Relaxed surfaces of Ti2AlMn (Pmma)

Miller indices refer to the conventional cell with roughly a = 4.3 Å, b = 3.1 Å, c = 8.6 Å. A slab's termination, or an adsorbate's site, needn't be the most stable one. Unless it was free, the lattice is the bulk crystal's, which may come from another functional.

A (001) slab (2 Al, 2 Mn and 4 Ti atoms), relaxed in r2SCAN:
8
Lattice="3.0926 0 0 0 4.3865 0 0 0 20.9788" pbc="T T F"
Al 0 3.29 7.275
Ti 1.546 1.097 7.51
Mn 0 1.097 9.383
Ti 1.546 3.29 9.586
Ti 1.546 1.097 11.393
Mn 0 3.29 11.596
Ti 1.546 3.29 13.469
Al 0 1.097 13.704

A (001) slab with Cl added as an adsorbate (8 Al, 1 Cl, 8 Mn and 16 Ti atoms), relaxed in r2SCAN with the first 16 atoms held:
33
Lattice="6.1852 4.3865 0 -6.1852 4.3865 0 0 0 20.9788" pbc="T T F"
Al -3.093 3.29 6.025
Al 0 3.29 6.025
Al 3.093 3.29 6.025
Al 0 7.676 6.025
Ti -1.546 1.097 6.26
Ti 1.546 1.097 6.26
Ti -1.546 5.483 6.26
Ti 1.546 5.483 6.26
Mn 0 1.097 8.133
Mn -3.093 5.483 8.133
Mn 0 5.483 8.133
Mn 3.093 5.483 8.133
Ti -4.639 3.29 8.336
Ti -1.546 3.29 8.336
Ti 1.546 3.29 8.336
Ti 4.639 3.29 8.336
Ti 1.514 1.107 10.122
Ti -1.514 5.493 10.122
Ti 1.565 5.468 10.17
Ti 4.62 5.468 10.17
Mn -3.093 3.31 10.313
Mn 0.015 3.285 10.347
Mn -0.015 7.672 10.347
Mn 3.093 3.277 10.387
Ti -1.518 3.296 12.2
Ti 1.518 7.682 12.2
Ti 1.529 3.272 12.292
Al -3.093 5.414 12.298
Ti -1.529 7.658 12.292
Al -0.008 1.099 12.478
Al 0.008 5.486 12.478
Al 3.093 5.579 12.454
Cl 3.093 3.862 14.191

A (001) slab with Cl added as an adsorbate (8 Al, 1 Cl, 8 Mn and 16 Ti atoms), relaxed in r2SCAN with the first 16 atoms held:
33
Lattice="6.1852 4.3865 0 -6.1852 4.3865 0 0 0 20.9788" pbc="T T F"
Al -3.093 3.29 6.025
Al 0 3.29 6.025
Al 3.093 3.29 6.025
Al 0 7.676 6.025
Ti -1.546 1.097 6.26
Ti 1.546 1.097 6.26
Ti -1.546 5.483 6.26
Ti 1.546 5.483 6.26
Mn 0 1.097 8.133
Mn -3.093 5.483 8.133
Mn 0 5.483 8.133
Mn 3.093 5.483 8.133
Ti -4.639 3.29 8.336
Ti -1.546 3.29 8.336
Ti 1.546 3.29 8.336
Ti 4.639 3.29 8.336
Ti 1.531 1.111 10.144
Ti -1.531 5.497 10.144
Ti 1.531 5.469 10.144
Ti 4.655 5.469 10.144
Mn -3.093 3.29 10.31
Mn 0.017 3.29 10.344
Mn -0.017 7.676 10.344
Mn 3.093 3.29 10.389
Ti -1.497 3.29 12.204
Ti 1.497 7.676 12.204
Ti 1.513 3.29 12.305
Al -3.093 5.381 12.33
Al 3.093 5.585 12.33
Ti -1.513 7.676 12.305
Al 0 1.097 12.519
Al 0 5.483 12.519
Cl 3.093 3.29 14.209

A (001) slab with Cl added as an adsorbate (8 Al, 1 Cl, 8 Mn and 16 Ti atoms), relaxed in r2SCAN with the first 16 atoms held:
33
Lattice="6.1852 4.3865 0 -6.1852 4.3865 0 0 0 20.9788" pbc="T T F"
Al -3.093 3.29 6.025
Al 0 3.29 6.025
Al 3.093 3.29 6.025
Al 0 7.676 6.025
Ti -1.546 1.097 6.26
Ti 1.546 1.097 6.26
Ti -1.546 5.483 6.26
Ti 1.546 5.483 6.26
Mn 0 1.097 8.133
Mn -3.093 5.483 8.133
Mn 0 5.483 8.133
Mn 3.093 5.483 8.133
Ti -4.639 3.29 8.336
Ti -1.546 3.29 8.336
Ti 1.546 3.29 8.336
Ti 4.639 3.29 8.336
Ti -1.546 1.13 10.138
Ti 1.544 1.097 10.125
Ti -1.546 5.45 10.135
Ti 1.548 5.483 10.125
Mn 3.094 3.289 10.338
Mn -0.001 7.675 10.338
Mn -3.101 3.293 10.367
Mn 0.008 3.293 10.367
Ti -4.607 3.282 12.231
Ti 1.515 3.282 12.231
Ti -1.546 7.667 12.207
Al -0.003 1.069 12.382
Al -3.09 5.491 12.378
Al -0.003 5.491 12.378
Al 3.096 5.456 12.382
Ti -1.546 3.282 12.759
Cl -1.546 3.287 14.977

A (001) slab with OH added as an adsorbate (8 Al, 1 H, 8 Mn, 1 O and 16 Ti atoms), relaxed in r2SCAN with the first 16 atoms held:
34
Lattice="6.1852 4.3865 0 -6.1852 4.3865 0 0 0 20.9788" pbc="T T F"
Al -3.093 3.29 6.025
Al 0 3.29 6.025
Al 3.093 3.29 6.025
Al 0 7.676 6.025
Ti -1.546 1.097 6.26
Ti 1.546 1.097 6.26
Ti -1.546 5.483 6.26
Ti 1.546 5.483 6.26
Mn 0 1.097 8.133
Mn -3.093 5.483 8.133
Mn 0 5.483 8.133
Mn 3.093 5.483 8.133
Ti -4.639 3.29 8.336
Ti -1.546 3.29 8.336
Ti 1.546 3.29 8.336
Ti 4.639 3.29 8.336
Ti 1.507 1.103 10.114
Ti -1.507 5.49 10.114
Ti 1.583 5.47 10.187
Ti 4.602 5.47 10.187
Mn -3.093 3.317 10.317
Mn 0.013 3.288 10.344
Mn -0.013 7.674 10.344
Mn 3.093 3.269 10.367
Ti -1.525 3.279 12.207
Ti 1.525 7.666 12.207
Ti 1.57 3.299 12.287
Ti 4.616 3.299 12.287
Al -3.093 5.414 12.292
Al 0.011 1.106 12.463
Al -0.011 5.492 12.463
Al 3.093 5.595 12.54
O 3.093 4.012 13.615
H 3.093 4.056 14.576

A (001) slab with OH added as an adsorbate (8 Al, 1 H, 8 Mn, 1 O and 16 Ti atoms), relaxed in r2SCAN with the first 16 atoms held:
34
Lattice="6.1852 4.3865 0 -6.1852 4.3865 0 0 0 20.9788" pbc="T T F"
Al -3.093 3.29 6.025
Al 0 3.29 6.025
Al 3.093 3.29 6.025
Al 0 7.676 6.025
Ti -1.546 1.097 6.26
Ti 1.546 1.097 6.26
Ti -1.546 5.483 6.26
Ti 1.546 5.483 6.26
Mn 0 1.097 8.133
Mn -3.093 5.483 8.133
Mn 0 5.483 8.133
Mn 3.093 5.483 8.133
Ti -4.639 3.29 8.336
Ti -1.546 3.29 8.336
Ti 1.546 3.29 8.336
Ti 4.639 3.29 8.336
Ti -1.53 1.084 10.149
Ti 1.529 1.109 10.149
Ti -1.53 5.495 10.149
Ti 1.529 5.471 10.149
Mn -3.093 3.29 10.314
Mn 0.01 3.29 10.331
Mn -0.01 7.676 10.331
Mn 3.092 3.29 10.363
Ti -1.476 3.29 12.206
Ti 1.475 7.676 12.206
Ti 1.553 3.29 12.3
Ti 4.632 3.29 12.3
Al -3.093 5.348 12.331
Al 3.092 5.618 12.331
Al 0 1.097 12.536
Al 0 5.483 12.536
O 3.093 3.29 13.646
H 3.094 3.29 14.607
